Relaxed structures from a DFT study of a Si dangling bond (backed by two Si and one O) near the interface of Hf0.5Zr0.5O2/SiO2 on Si(001)

They can include metastable forms and reference structures, such as a clean host or a free molecule. Learned potentials proposed many of the starting structures, and made any amorphous part.

A reaction's end (H5Hf17O130Si122Zr16, net moment 1 μB), relaxed in r2SCAN:
290
Lattice="10.8885 0 0 0 10.8885 0 1.0861 -0.355 38.0228" pbc="T T T"
O 2.852 2.74 0.141
O 8.316 8.122 0.197
Si 4.031 3.865 0.287
Si 9.461 9.278 0.262
Si 1.592 1.74 0.415
Si 2.006 7.058 0.381
Si 4.105 9.398 0.42
Si 7.203 6.977 0.498
Si 7.511 1.808 0.57
Si 9.183 3.588 0.604
Si 0.242 8.157 1.543
Si 2.827 0.062 1.615
Si 8.484 0.029 1.716
Si 5.673 2.791 1.653
Si 3.029 5.472 1.725
Si 5.634 8.203 1.744
Si 8.311 5.393 1.8
Si 0.102 2.773 1.853
Si 4.271 1.389 2.978
Si 9.785 6.805 3
Si 1.529 9.541 3
Si 7.034 9.582 3.049
Si 1.56 4.167 3.074
Si 4.343 6.814 3.132
Si 9.783 1.304 3.196
Si 6.926 4.112 3.161
Si 5.628 0.037 4.386
Si 2.928 2.748 4.38
Si 8.347 2.714 4.444
Si 0.212 5.499 4.444
Si 2.91 8.199 4.389
Si 8.403 8.176 4.373
Si 0.256 -0.042 4.497
Si 5.645 5.476 4.539
Si 1.605 1.382 5.794
Si 6.978 1.372 5.788
Si 4.249 4.091 5.808
Si 9.729 4.101 5.78
Si 7.057 6.846 5.81
Si 1.565 6.856 5.788
Si 9.733 9.508 5.802
Si 4.283 9.553 5.768
Si 8.358 0.006 7.122
Si 0.21 2.738 7.138
Si 5.634 2.74 7.148
Si 2.905 5.481 7.141
Si 5.659 8.201 7.143
Si 2.948 0.028 7.167
Si 8.389 5.459 7.171
Si 11.091 8.17 7.172
Si 4.308 1.391 8.534
Si 9.712 1.371 8.485
Si 1.554 4.127 8.5
Si 6.995 4.094 8.512
Si 4.289 6.819 8.497
Si 9.741 6.816 8.547
Si 1.567 9.541 8.51
Si 7.023 9.555 8.514
Si 11.051 -0.008 9.842
Si 2.944 2.796 9.847
Si 5.688 0.034 9.878
Si 8.349 2.72 9.866
Si 5.638 5.458 9.873
Si 11.093 5.453 9.9
Si 2.946 8.188 9.866
Si 8.361 8.181 9.889
Si 1.551 1.398 11.092
Si 9.683 4.096 11.22
Si 1.582 6.831 11.234
Si 6.98 6.823 11.239
Si 4.348 9.544 11.209
Si 7.023 1.369 11.295
Si 4.298 4.122 11.285
Si 9.702 9.54 11.276
Si 2.956 0.093 12.408
Si 11.062 2.678 12.471
Si 2.956 5.534 12.636
Si 8.33 5.467 12.599
Si 5.675 8.194 12.648
Si 11.108 8.183 12.596
Si 8.326 -0.035 12.7
Si 5.662 2.742 12.655
Si 1.529 4.068 13.769
Si 1.659 9.624 13.766
Si 4.274 1.321 13.926
Si 9.775 1.325 13.938
Si 6.984 4.124 14.042
Si 9.727 6.832 13.951
Si 4.248 6.942 14.074
Si 7.003 9.496 14.168
Si 2.636 2.519 15.086
Si 10.883 5.177 15.101
Si 0.549 0.201 15.189
Si 8.675 2.938 15.193
Si 3.287 8.817 15.233
Si 5.104 10.429 15.245
Si 5.843 5.782 15.333
Si 8.239 7.861 15.475
O 1.563 1.407 15.626
O 9.779 4.071 15.665
O 7.062 6.774 15.78
O 3.112 3.294 16.432
O 8.152 2.165 16.537
H 5.37 -0.018 16.645
O 11.19 10.283 16.601
O 5.113 5.435 16.749
O 2.521 8.755 16.71
H 2.052 6.044 16.81
O 8.92 8.107 16.959
H 2.732 6.209 17.062
Si 1.289 9.403 17.563
O 6.481 3.577 17.896
O 10.09 5.92 17.94
Si 7.855 2.732 18.025
Si 2.61 3.374 17.968
O 1.072 3.948 18.05
Si 5.315 4.665 18.146
Si 9.815 7.506 18.184
O 11.247 8.255 18.221
O 9.226 3.494 18.492
O 2.693 1.902 18.606
Si 10.52 4.498 18.619
O 3.832 4.216 18.66
O 1.949 10.277 18.752
O 7.44 1.547 19.015
O 5.942 5.592 19.318
Si 2.073 0.78 19.572
O 9.037 7.717 19.622
O 0.577 1.309 19.939
O 6.657 10.109 20.005
O 10.75 4.766 20.19
Si 7.532 0.576 20.289
O 9.129 0.279 20.448
Si 6.39 5.227 20.833
O 2.944 0.602 20.916
Si 10.384 1.05 21.085
O 7.848 4.595 21.098
Si 9.233 8.017 21.212
Hf 6.011 8.834 21.341
O 5.312 4.176 21.477
O 6.373 6.703 21.527
O 10.421 8.98 21.531
O 7.094 1.233 21.689
O 3.288 5.772 21.707
Zr 9.758 4.499 21.823
O 10.03 2.436 21.921
O 4.156 8.26 21.933
O 7.893 8.61 22.031
O 9.375 6.631 22.1
O 2.877 3.159 22.207
Si 3.919 4.379 22.239
O 1.562 7.684 22.193
O 11.013 0.296 22.379
Si 3.036 7.195 22.417
O 5.415 10.302 22.613
Hf 3.168 1.06 22.826
Zr 0.693 9.237 23.14
O 11.33 4.816 23.17
O 2.582 9.984 23.316
Zr 7.613 6.663 23.359
Hf 6.597 0.876 23.582
O 4.917 1.971 23.621
O 1.603 1.829 23.769
O 3.863 4.61 23.898
O 6.484 5.04 23.854
Hf 10.443 1.562 23.989
O 8.424 1.986 24.043
O 8.882 4.889 23.96
O 3.358 7.211 24.09
O 5.897 7.637 24.086
Hf 1.868 3.839 24.214
Zr 4.446 9.215 24.166
O 11.491 7.844 24.718
Zr 10.45 6.033 24.785
O 8.745 7.477 24.837
O 10.636 10.645 24.797
O 6.262 10.168 24.93
Hf 5.056 5.951 25.027
O 3.726 0.346 25.107
Zr 7.534 3.636 25.065
O 11.003 3.099 25.3
O 1.414 5.485 25.51
O 6.595 1.695 25.593
Zr 4.557 2.23 25.796
O 2.712 3.028 25.955
O 5.606 4.049 25.97
Hf 2.164 7.329 26.065
O 3.722 8.775 26.086
O 6.722 6.288 26.364
O 3.786 6.055 26.566
O 8.636 9.755 26.589
O 9.799 6.002 26.665
Zr 6.833 -0.244 26.817
Hf 8.316 7.593 26.842
Hf 10.538 10.449 26.843
O 1.468 0.796 26.918
O 1.277 9.129 26.93
O 8.011 3.757 26.972
Zr 3.033 10.481 26.967
O 9.941 1.48 27.111
Hf 0.931 2.734 27.204
O 4.727 0.879 27.407
O 6.526 8.797 27.628
Zr 6.505 4.931 27.943
O 1.896 6.875 28.104
O 9.966 7.927 28.113
O 7.299 1.138 28.251
O 10.401 3.93 28.269
O 2.248 3.761 28.393
Hf 8.888 2.514 28.463
O 4.91 3.643 28.473
Zr 3.358 5.473 28.556
O 8.03 6.182 28.611
Hf 9.962 5.867 28.831
O 5.217 6.4 28.924
O 10.613 10.341 28.937
O 2.778 9.707 28.954
Zr 11.717 8.519 29.06
Zr 5.618 1.881 29.273
O 0.909 1.87 29.431
O 7.298 3.472 29.476
Hf 5.78 8.328 29.464
O 5.418 10.467 29.722
O 3.733 1.499 29.96
O 11.078 6.932 30.207
Hf 2.352 2.954 30.283
O 9.255 1.885 30.358
O 2.915 5.089 30.453
O 7.384 8.197 30.462
Hf 3.616 10.36 30.596
Zr 10.886 0.493 30.673
O 9.544 4.685 30.808
O 4.418 8.469 30.975
O 0.908 9.366 30.983
O 5.835 2.524 31.329
Zr 7.916 3.258 31.492
O 1.975 0.868 31.685
O 1.041 3.688 31.723
Si 10.572 4.514 32.033
Si 7.711 8.417 32.028
O 3.486 3.36 32.164
O 7.077 4.969 32.158
Hf 11.164 7.869 32.232
O 2.396 7.219 32.342
O 9.173 7.861 32.295
O 9.879 0.121 32.394
O 7.464 9.969 32.385
Si 4.829 2.604 32.61
Zr 2.512 5.181 32.559
O 7.788 1.716 32.728
O 11.22 5.819 32.716
O 3.219 9.844 32.777
O 6.504 7.616 32.862
Si 8.398 0.257 33.021
O 4.281 1.116 32.994
O 4.734 5.959 33.048
Hf 4.06 7.961 33.04
Si 2.763 0.483 33.078
O 9.756 3.604 33.144
Si 6.381 5.962 33.191
O 5.437 3.335 33.936
O 11.2 8.728 34.019
O 1.934 0.785 34.396
O 2.432 5.223 34.522
O 8.236 0.071 34.642
O 7.191 5.846 34.601
Si 9.981 3.447 34.805
O 3.412 7.64 34.902
O 11.507 2.89 35.144
O 8.787 2.517 35.333
O 9.26 7.477 35.331
O 3.481 2.559 35.414
O 9.641 4.921 35.365
Si 1.955 1.964 35.522
Si 5.108 2.819 35.465
Si 2.443 6.483 35.539
Si 10.754 8.155 35.452
Si 7.803 1.257 35.65
O 6.192 1.592 35.617
Si 8.491 6.069 35.563
O 11.823 7.002 35.833
O 5.434 3.83 36.704
O 10.802 9.246 36.687
O 1.863 1.28 36.99
O 2.877 5.909 36.998
O 8.156 0.801 37.149
O 7.873 6.002 37.064
H 5.841 9.613 37.232
H 10.754 3.655 37.296
O 4.108 7.908 37.967

A reaction's end (H5Hf17O130Si122Zr16, net moment 1 μB), relaxed in r2SCAN:
290
Lattice="10.8885 0 0 0 10.8885 0 1.0861 -0.355 38.0228" pbc="T T T"
O 2.851 2.739 0.138
O 8.315 8.122 0.195
Si 4.03 3.864 0.283
Si 9.459 9.277 0.259
Si 1.59 1.739 0.413
Si 2.005 7.058 0.379
Si 4.103 9.397 0.415
Si 7.202 6.976 0.495
Si 7.51 1.807 0.567
Si 9.182 3.587 0.599
Si 0.24 8.157 1.538
Si 2.825 0.06 1.611
Si 5.672 2.791 1.649
Si 8.483 0.028 1.712
Si 3.029 5.471 1.719
Si 5.632 8.202 1.739
Si 0.1 2.772 1.849
Si 8.31 5.392 1.795
Si 4.27 1.388 2.972
Si 9.784 6.804 2.995
Si 1.527 9.54 2.996
Si 7.032 9.582 3.042
Si 1.559 4.167 3.067
Si 4.341 6.812 3.127
Si 9.782 1.304 3.191
Si 6.925 4.111 3.156
Si 5.627 0.036 4.38
Si 2.926 2.748 4.373
Si 8.346 2.713 4.438
Si 0.213 5.499 4.437
Si 2.909 8.197 4.383
Si 8.401 8.175 4.365
Si 5.643 5.474 4.532
Si 0.253 10.845 4.492
Si 1.603 1.382 5.785
Si 6.977 1.371 5.782
Si 4.247 4.088 5.801
Si 9.731 4.1 5.77
Si 7.054 6.846 5.801
Si 1.563 6.856 5.782
Si 9.729 9.507 5.795
Si 4.282 9.551 5.758
Si 8.355 0.005 7.117
Si 0.209 2.737 7.129
Si 5.631 2.735 7.141
Si 2.906 5.481 7.132
Si 5.659 8.201 7.134
Si 2.946 0.025 7.154
Si 8.389 5.458 7.156
Si 11.086 8.168 7.165
Si 4.307 1.379 8.525
Si 9.712 1.371 8.477
Si 1.555 4.125 8.488
Si 6.998 4.092 8.494
Si 4.29 6.822 8.488
Si 9.73 6.816 8.538
Si 1.563 9.541 8.496
Si 7.02 9.554 8.51
Si 11.051 -0.011 9.832
Si 2.945 2.788 9.829
Si 5.683 0.024 9.881
Si 8.341 2.716 9.853
Si 11.086 5.45 9.88
Si 5.649 5.461 9.852
Si 2.942 8.192 9.852
Si 8.357 8.185 9.889
Si 1.551 1.395 11.079
Si 4.318 4.112 11.245
Si 9.677 4.092 11.2
Si 1.572 6.833 11.203
Si 6.967 6.828 11.243
Si 4.334 9.536 11.218
Si 7.02 1.365 11.29
Si 9.703 9.545 11.274
Si 2.958 0.107 12.412
Si 11.046 2.662 12.447
Si 5.675 2.752 12.649
Si 2.956 5.511 12.554
Si 8.338 5.478 12.579
Si 11.114 8.186 12.587
Si 8.317 -0.038 12.701
Si 5.651 8.184 12.662
Si 1.524 4.061 13.7
Si 1.66 9.636 13.761
Si 4.275 1.348 13.929
Si 9.765 1.331 13.941
Si 9.731 6.833 13.938
Si 7.014 4.136 14.024
Si 4.064 6.811 14.249
Si 6.984 9.491 14.171
Si 2.619 2.548 15.071
Si 10.934 5.196 15.076
Si 0.546 0.212 15.184
Si 8.716 2.983 15.197
Si 5.858 5.758 15.335
H 3.058 6.243 15.283
Si 3.291 8.883 15.252
Si 5.115 10.471 15.261
Si 8.241 7.863 15.471
O 1.558 1.423 15.613
O 9.84 4.094 15.678
O 7.062 6.778 15.756
H 0.818 5.819 16.17
O 3.065 3.345 16.417
O 8.155 2.225 16.532
O 11.187 10.292 16.595
H 5.404 0.027 16.655
O 2.502 8.742 16.713
O 5.179 5.383 16.765
O 8.905 8.113 16.961
Si 1.274 9.404 17.564
Si 7.872 2.721 18.046
Si 2.593 3.399 17.964
O 6.474 3.531 18.003
O 10.025 5.931 17.998
O 1.07 3.999 18.072
Si 5.323 4.648 18.179
Si 9.786 7.523 18.203
O 11.226 8.261 18.222
O 9.237 3.485 18.522
O 2.666 1.915 18.578
Si 10.509 4.516 18.648
O 3.822 4.224 18.66
O 1.939 10.284 18.745
O 7.506 1.477 18.981
O 5.933 5.6 19.339
Si 2.062 0.793 19.556
O 9.013 7.764 19.639
O 11.452 1.312 19.93
O 6.665 10.089 20.01
O 10.753 4.773 20.219
Si 7.544 0.553 20.29
O 9.136 0.251 20.498
Si 6.391 5.221 20.848
O 2.94 0.621 20.898
Si 10.393 1.046 21.097
O 7.846 4.581 21.105
Si 9.22 8.027 21.233
Hf 6.01 8.821 21.347
O 5.309 4.171 21.487
O 6.38 6.696 21.545
O 10.413 8.979 21.565
O 7.079 1.239 21.669
O 3.287 5.77 21.715
Zr 9.752 4.496 21.84
O 10.036 2.431 21.933
O 4.155 8.254 21.94
O 9.36 6.629 22.102
O 7.884 8.614 22.061
O 2.868 3.161 22.208
Si 3.914 4.375 22.245
O 1.562 7.683 22.202
O 11.053 0.302 22.381
Si 3.035 7.192 22.425
O 5.417 10.297 22.611
Hf 3.159 1.061 22.812
O 11.328 4.818 23.183
Zr 0.699 9.238 23.154
O 2.591 9.985 23.313
Zr 7.612 6.664 23.378
Hf 6.595 0.877 23.568
O 4.908 1.961 23.613
O 1.611 1.831 23.786
O 3.862 4.602 23.905
O 6.483 5.035 23.862
Hf 10.449 1.562 23.994
O 8.425 1.982 24.04
O 8.882 4.891 23.972
O 3.358 7.207 24.098
O 5.894 7.635 24.1
Hf 1.866 3.84 24.223
Zr 4.448 9.217 24.171
O 11.495 7.842 24.73
Zr 10.452 6.032 24.798
O 8.752 7.479 24.848
O 10.636 10.642 24.798
O 6.266 10.171 24.924
Hf 5.054 5.946 25.034
O 3.727 0.34 25.116
Zr 7.533 3.631 25.07
O 11.001 3.096 25.306
O 1.415 5.483 25.523
O 6.592 1.696 25.584
Zr 4.553 2.225 25.788
O 2.712 3.029 25.965
O 5.604 4.044 25.979
Hf 2.168 7.328 26.074
O 3.724 8.774 26.093
O 6.725 6.286 26.368
O 3.788 6.053 26.573
O 8.637 9.755 26.593
O 9.799 5.999 26.676
Zr 6.835 -0.243 26.811
Hf 10.54 10.448 26.846
O 1.468 0.795 26.922
Hf 8.316 7.593 26.851
O 1.279 9.129 26.937
O 8.011 3.755 26.976
Zr 3.035 10.482 26.974
O 9.941 1.477 27.113
Hf 0.932 2.733 27.211
O 4.727 0.887 27.408
O 6.525 8.8 27.628
Zr 6.505 4.931 27.948
O 1.9 6.876 28.113
O 9.966 7.927 28.12
O 7.297 1.139 28.248
O 10.4 3.927 28.274
O 2.245 3.763 28.4
Hf 8.888 2.511 28.465
O 4.908 3.652 28.488
Zr 3.362 5.472 28.564
O 8.029 6.181 28.618
Hf 9.96 5.864 28.837
O 5.219 6.403 28.928
O 10.613 10.34 28.939
O 2.778 9.707 28.961
Zr 11.717 8.517 29.064
Zr 5.616 1.882 29.272
O 0.908 1.868 29.433
O 7.298 3.469 29.478
Hf 5.78 8.331 29.465
O 5.419 10.469 29.724
O 3.732 1.498 29.962
O 11.079 6.929 30.212
Hf 2.351 2.953 30.287
O 9.254 1.881 30.36
O 2.915 5.088 30.46
O 7.385 8.198 30.461
Hf 3.618 10.36 30.6
Zr 10.885 0.49 30.675
O 9.543 4.682 30.811
O 4.421 8.47 30.977
O 0.904 9.364 30.986
O 5.834 2.521 31.33
Zr 7.915 3.254 31.494
O 1.974 0.865 31.686
O 1.039 3.685 31.725
Si 10.57 4.511 32.036
Si 7.71 8.414 32.028
O 3.485 3.356 32.166
O 7.075 4.965 32.157
Hf 11.162 7.865 32.233
O 2.394 7.216 32.343
O 9.171 7.857 32.297
O 9.878 0.12 32.396
O 7.462 9.966 32.387
Si 4.828 2.599 32.61
Zr 2.51 5.178 32.562
O 7.786 1.713 32.731
O 11.218 5.816 32.72
O 3.217 9.84 32.779
O 6.502 7.613 32.86
Si 8.396 0.254 33.022
O 4.28 1.112 32.994
O 4.732 5.956 33.05
Hf 4.059 7.958 33.04
Si 2.761 0.479 33.079
O 9.754 3.6 33.145
Si 6.379 5.96 33.19
O 5.437 3.331 33.935
O 11.2 8.726 34.019
O 1.932 0.782 34.397
O 2.43 5.22 34.524
O 8.235 0.067 34.643
O 7.191 5.843 34.599
Si 9.979 3.444 34.805
O 3.411 7.638 34.903
O 11.505 2.887 35.144
O 8.785 2.514 35.335
O 9.26 7.475 35.33
O 3.48 2.557 35.413
O 9.639 4.918 35.365
Si 1.953 1.962 35.521
Si 5.106 2.816 35.464
Si 2.442 6.481 35.539
Si 10.753 8.154 35.451
Si 7.801 1.254 35.649
O 6.19 1.589 35.618
Si 8.49 6.067 35.561
O 11.822 7.001 35.834
O 5.433 3.829 36.701
O 10.8 9.245 36.685
O 1.862 1.278 36.989
O 2.875 5.906 36.997
O 8.154 0.797 37.148
O 7.871 6.001 37.062
H 5.838 9.613 37.227
H 10.754 3.653 37.292
O 4.105 7.908 37.963

A reaction's end (H5Hf17O130Si122Zr16, net moment 1 μB), relaxed in r2SCAN:
290
Lattice="10.8885 0 0 0 10.8885 0 1.0861 -0.355 38.0228" pbc="T T T"
O 2.854 2.737 0.142
O 8.319 8.119 0.198
Si 4.033 3.862 0.285
Si 9.463 9.275 0.26
Si 1.593 1.738 0.415
Si 2.009 7.057 0.38
Si 4.108 9.396 0.42
Si 7.205 6.974 0.497
Si 7.513 1.805 0.569
Si 9.186 3.585 0.603
Si 0.245 8.156 1.542
Si 2.83 0.06 1.616
Si 8.488 0.027 1.715
Si 5.676 2.79 1.653
Si 3.033 5.47 1.724
Si 5.637 8.201 1.744
Si 8.314 5.391 1.8
Si 0.105 2.771 1.853
Si 4.274 1.387 2.978
Si 9.789 6.803 3
Si 1.533 9.539 3.001
Si 7.038 9.58 3.049
Si 1.564 4.165 3.073
Si 4.346 6.811 3.132
Si 9.787 1.302 3.196
Si 6.93 4.11 3.162
Si 5.632 0.035 4.387
Si 2.932 2.747 4.381
Si 8.351 2.712 4.445
Si 0.217 5.498 4.445
Si 2.915 8.197 4.39
Si 8.408 8.175 4.373
Si 5.649 5.475 4.539
Si 0.26 10.845 4.497
Si 1.609 1.381 5.794
Si 6.983 1.37 5.79
Si 4.254 4.089 5.809
Si 9.735 4.099 5.781
Si 7.061 6.845 5.811
Si 1.571 6.854 5.789
Si 9.738 9.507 5.802
Si 4.287 9.551 5.769
Si 8.364 0.005 7.123
Si 0.215 2.737 7.14
Si 5.64 2.739 7.148
Si 2.911 5.479 7.143
Si 5.664 8.199 7.145
Si 2.954 0.027 7.167
Si 8.395 5.457 7.172
Si 0.208 8.168 7.173
Si 4.315 1.389 8.534
Si 9.719 1.37 8.488
Si 1.561 4.124 8.503
Si 7.002 4.092 8.512
Si 4.296 6.817 8.5
Si 9.747 6.814 8.548
Si 1.571 9.54 8.511
Si 7.03 9.553 8.515
Si 11.058 -0.01 9.846
Si 2.952 2.792 9.849
Si 5.696 0.035 9.878
Si 8.355 2.719 9.868
Si 5.647 5.455 9.876
Si 11.099 5.452 9.902
Si 2.952 8.188 9.866
Si 8.368 8.18 9.891
Si 1.56 1.394 11.097
Si 9.688 4.095 11.223
Si 1.587 6.831 11.234
Si 6.99 6.821 11.242
Si 4.355 9.544 11.206
Si 7.03 1.37 11.298
Si 4.309 4.115 11.287
Si 9.708 9.54 11.28
Si 2.967 0.09 12.413
Si 11.069 2.677 12.471
Si 2.964 5.53 12.628
Si 8.338 5.466 12.606
Si 5.682 8.196 12.643
Si 11.114 8.183 12.6
Si 8.332 -0.034 12.704
Si 5.673 2.739 12.666
Si 1.538 4.069 13.764
Si 1.671 9.619 13.769
Si 4.282 1.315 13.936
Si 9.786 1.323 13.941
Si 9.738 6.83 13.959
Si 6.995 4.125 14.055
Si 4.257 6.937 14.062
Si 7.004 9.495 14.169
Si 2.642 2.523 15.084
Si 10.911 5.187 15.113
Si 0.564 0.2 15.188
Si 8.698 2.942 15.199
Si 3.285 8.787 15.24
Si 5.847 5.788 15.335
Si 5.099 10.414 15.256
Si 8.244 7.865 15.475
O 1.57 1.411 15.629
O 9.805 4.074 15.667
O 7.067 6.779 15.789
O 3.109 3.313 16.425
O 8.181 2.167 16.544
O 11.217 10.271 16.595
H 5.372 -0.036 16.656
O 5.092 5.466 16.747
O 2.507 8.669 16.715
O 8.922 8.129 16.957
Si 1.303 9.385 17.563
O 6.494 3.605 17.844
O 10.088 5.945 17.935
Si 7.867 2.76 18.018
Si 2.61 3.389 17.963
O 1.087 3.998 18.047
Si 5.316 4.673 18.129
Si 9.807 7.527 18.188
O 11.238 8.276 18.251
O 9.236 3.523 18.485
O 2.683 1.915 18.596
Si 10.527 4.529 18.619
O 3.837 4.223 18.652
O 1.995 10.276 18.723
O 7.435 1.604 19.032
H 5.063 8.495 19.158
O 5.944 5.581 19.315
H 5.05 7.771 19.379
Si 2.084 0.777 19.558
O 9.016 7.73 19.618
O 0.58 1.285 19.923
O 6.657 10.163 20.003
O 10.749 4.791 20.19
Si 7.531 0.62 20.297
O 9.125 0.304 20.446
Si 6.384 5.22 20.836
O 2.953 0.603 20.903
Si 10.391 1.057 21.08
O 7.843 4.592 21.096
Si 9.21 8.025 21.21
Hf 5.986 8.839 21.289
O 5.303 4.169 21.471
O 6.351 6.699 21.523
O 10.398 8.985 21.539
O 7.095 1.273 21.697
O 3.292 5.779 21.705
Zr 9.756 4.508 21.823
O 10.045 2.447 21.912
O 4.156 8.266 21.994
O 7.858 8.613 22.009
O 9.354 6.638 22.095
O 2.865 3.161 22.198
Si 3.91 4.377 22.236
O 1.558 7.689 22.187
O 11.016 0.301 22.373
Si 3.026 7.191 22.433
O 5.408 10.309 22.592
Hf 3.163 1.058 22.82
Zr 0.684 9.239 23.14
O 11.326 4.825 23.168
O 2.568 9.99 23.314
Zr 7.595 6.666 23.357
Hf 6.586 0.876 23.575
O 4.906 1.972 23.616
O 1.601 1.832 23.769
O 3.855 4.604 23.895
O 6.477 5.035 23.852
Hf 10.44 1.563 23.986
O 8.423 1.986 24.042
O 8.875 4.89 23.953
O 3.341 7.196 24.103
O 5.888 7.624 24.11
Zr 4.449 9.207 24.149
Hf 1.86 3.84 24.214
O 11.483 7.842 24.715
Zr 10.44 6.033 24.786
O 8.734 7.474 24.835
O 10.629 10.644 24.791
O 6.258 10.162 24.917
Hf 5.048 5.94 25.034
O 3.723 0.346 25.101
Zr 7.531 3.634 25.062
O 10.996 3.098 25.298
O 1.403 5.483 25.513
O 6.588 1.69 25.585
Zr 4.549 2.225 25.791
O 2.706 3.029 25.954
O 5.6 4.042 25.97
Hf 2.158 7.326 26.064
O 3.714 8.774 26.075
O 6.718 6.278 26.369
O 3.778 6.05 26.57
O 8.63 9.752 26.586
O 9.788 5.998 26.664
Zr 6.826 -0.248 26.806
Hf 8.307 7.589 26.842
Hf 10.533 10.447 26.839
O 1.463 0.793 26.913
O 1.27 9.126 26.927
O 8.005 3.75 26.971
Zr 3.029 10.477 26.959
O 9.938 1.477 27.107
Hf 0.927 2.732 27.203
O 4.723 0.874 27.402
O 6.518 8.794 27.623
Zr 6.5 4.925 27.947
O 1.891 6.873 28.106
O 9.959 7.923 28.111
O 7.293 1.133 28.244
O 10.395 3.926 28.267
O 2.243 3.759 28.394
Hf 8.883 2.508 28.46
O 4.905 3.638 28.477
Zr 3.353 5.471 28.559
O 8.025 6.177 28.615
Hf 9.956 5.863 28.83
O 5.213 6.396 28.925
O 2.774 9.703 28.948
O 10.608 10.338 28.934
Zr 11.711 8.515 29.057
Zr 5.613 1.873 29.271
O 0.905 1.866 29.43
O 7.294 3.465 29.475
Hf 5.776 8.326 29.461
O 5.413 10.464 29.721
O 3.728 1.494 29.959
O 11.072 6.929 30.206
Hf 2.349 2.95 30.283
O 9.251 1.878 30.355
O 2.91 5.085 30.455
O 7.381 8.197 30.459
Hf 3.608 10.354 30.592
Zr 10.882 0.489 30.671
O 9.541 4.678 30.808
O 4.414 8.465 30.972
O 0.907 9.362 30.98
O 5.833 2.516 31.328
Zr 7.913 3.252 31.491
O 1.972 0.864 31.684
O 1.039 3.682 31.724
Si 10.57 4.508 32.033
Si 7.708 8.414 32.025
O 3.485 3.355 32.163
O 7.074 4.963 32.158
Hf 11.162 7.864 32.229
O 2.393 7.214 32.341
O 9.171 7.858 32.293
O 9.877 0.117 32.392
O 7.461 9.965 32.386
Si 4.827 2.598 32.609
Zr 2.509 5.175 32.56
O 7.787 1.712 32.73
O 11.218 5.815 32.715
O 3.215 9.839 32.775
O 6.502 7.611 32.858
Si 8.397 0.252 33.021
O 4.278 1.112 32.995
O 4.732 5.955 33.048
Hf 4.058 7.957 33.036
Si 2.76 0.478 33.076
O 9.755 3.599 33.145
Si 6.379 5.958 33.19
O 5.436 3.329 33.935
O 11.2 8.722 34.017
O 1.933 0.781 34.396
O 2.431 5.219 34.523
O 8.237 0.066 34.642
O 7.191 5.843 34.6
Si 9.981 3.443 34.805
O 3.411 7.638 34.9
O 11.506 2.886 35.145
O 8.787 2.513 35.335
O 9.26 7.473 35.331
O 3.481 2.555 35.415
O 9.64 4.917 35.365
Si 1.954 1.96 35.522
Si 5.108 2.814 35.464
Si 2.443 6.48 35.538
Si 10.754 8.152 35.45
Si 7.803 1.253 35.65
O 6.192 1.588 35.618
Si 8.491 6.066 35.562
O 11.824 6.999 35.834
O 5.435 3.826 36.703
O 10.802 9.243 36.686
O 1.864 1.277 36.991
O 2.879 5.908 36.997
O 8.156 0.797 37.15
O 7.873 6 37.064
H 5.844 9.613 37.233
H 10.758 3.653 37.297
O 4.111 7.906 37.967
